Relaxed structures: Pbca PdS2(001) on P-4m2 AlInP2(001) [zincblende (100)]

1 cell of PdS2(001) on 2 of AlInP2(001), with [010] along [110]; the film is strained by +3.2% and +1.8% in the plane and −5.1% along its normal. The learned potential PET-MAD placed the film on the substrate, for up to three pairs of terminations. DFT then relaxed up to 6 Å on each side of the interface, with the rest of the substrate held and the rest of the film rigid, and the same atoms of each slab alone.

The interface (8 Al, 8 In, 16 P, 12 Pd and 24 S atoms), relaxed in r2SCAN+rVV10:
68
Lattice="3.9996 3.9996 0 -3.9996 3.9996 0 0 0 56" pbc="T T F"
In -0.004 0.006 7.085
P -0.002 2.36 7.387
P -0.002 5.654 7.387
Al 1.999 2.001 8.748
Al 1.997 5.999 8.746
P -2.015 4.001 10.066
P 2.019 3.999 10.067
In 0 0 11.611
In 0 4 11.611
P 0 2 13.16
P 0 5.999 13.16
Al -2 2 14.455
Al 2 2 14.455
P -2 4 15.749
P 2 4 15.749
In 0 0 17.299
In 0 4 17.299
P 0 2 18.848
P 0 5.999 18.848
Al -2 2 20.143
Al 2 2 20.143
P -2 4 21.437
P 2 4 21.437
In -0.002 3.991 22.981
In 0.003 7.993 23.004
P 0.013 2.01 24.544
P 0.005 5.973 24.539
Al 2.008 5.971 25.844
Al -1.986 6.006 25.861
P -2.338 3.977 27.144
P 2.315 4.002 27.228
In -0.022 3.988 27.844
S 0.966 1.569 29.841
S 0.131 6.416 29.871
Pd 2.989 4.424 30.405
Pd -0.994 4.435 30.491
S -2.117 2.41 31.017
S 1.005 3.306 31.07
S -0.177 0.338 33.454
S -1.048 5.204 33.454
Pd 0.943 2.327 34.021
Pd 0.945 6.325 34.019
S -1.067 3.449 34.589
S 2.068 4.317 34.59
S 0.931 1.448 37.037
S 0.068 6.314 37.036
Pd -1.055 4.325 37.601
Pd 2.945 4.324 37.6
S -2.179 2.332 38.166
S 0.954 3.203 38.166
S -0.178 0.335 40.617
S -1.043 5.203 40.615
Pd 0.946 2.327 41.178
Pd 0.945 6.325 41.179
S -1.067 3.449 41.744
S 2.068 4.317 41.744
S 0.931 1.448 44.192
S 0.068 6.314 44.19
Pd -1.055 4.325 44.755
Pd 2.945 4.324 44.755
S -2.176 2.334 45.316
S 0.952 3.205 45.317
S -0.19 0.32 47.783
S -1.062 5.188 47.783
Pd 0.924 2.319 48.298
Pd 0.937 6.302 48.299
S -1.085 3.424 48.904
S 2.045 4.296 48.904

The strained slab of Pbca PdS2(001) alone (12 Pd and 24 S atoms), relaxed in r2SCAN+rVV10:
36
Lattice="3.9996 3.9996 0 -3.9996 3.9996 0 0 0 33.6" pbc="T T F"
S 0.926 1.415 7.269
S 0.047 6.293 7.269
Pd -1.071 4.316 7.882
Pd 2.948 4.297 7.882
S -2.181 2.316 8.398
S 0.948 3.187 8.398
S -0.176 0.326 10.867
S -1.046 5.193 10.868
Pd 0.944 2.316 11.43
Pd 0.946 6.314 11.429
S -1.067 3.436 11.999
S 2.068 4.304 11.999
S 0.93 1.436 14.447
S 0.068 6.302 14.445
Pd -1.055 4.313 15.01
Pd 2.945 4.311 15.01
S -2.179 2.32 15.575
S 0.954 3.191 15.575
S -0.178 0.323 18.027
S -1.044 5.19 18.025
Pd 0.945 2.314 18.588
Pd 0.944 6.313 18.589
S -1.067 3.436 19.153
S 2.068 4.304 19.153
S 0.93 1.436 21.601
S 0.068 6.302 21.599
Pd -1.055 4.313 22.165
Pd 2.945 4.311 22.164
S -2.176 2.322 22.725
S 0.952 3.193 22.726
S -0.191 0.308 25.193
S -1.062 5.176 25.192
Pd 0.924 2.306 25.707
Pd 0.936 6.29 25.709
S -1.085 3.411 26.314
S 2.045 4.283 26.314
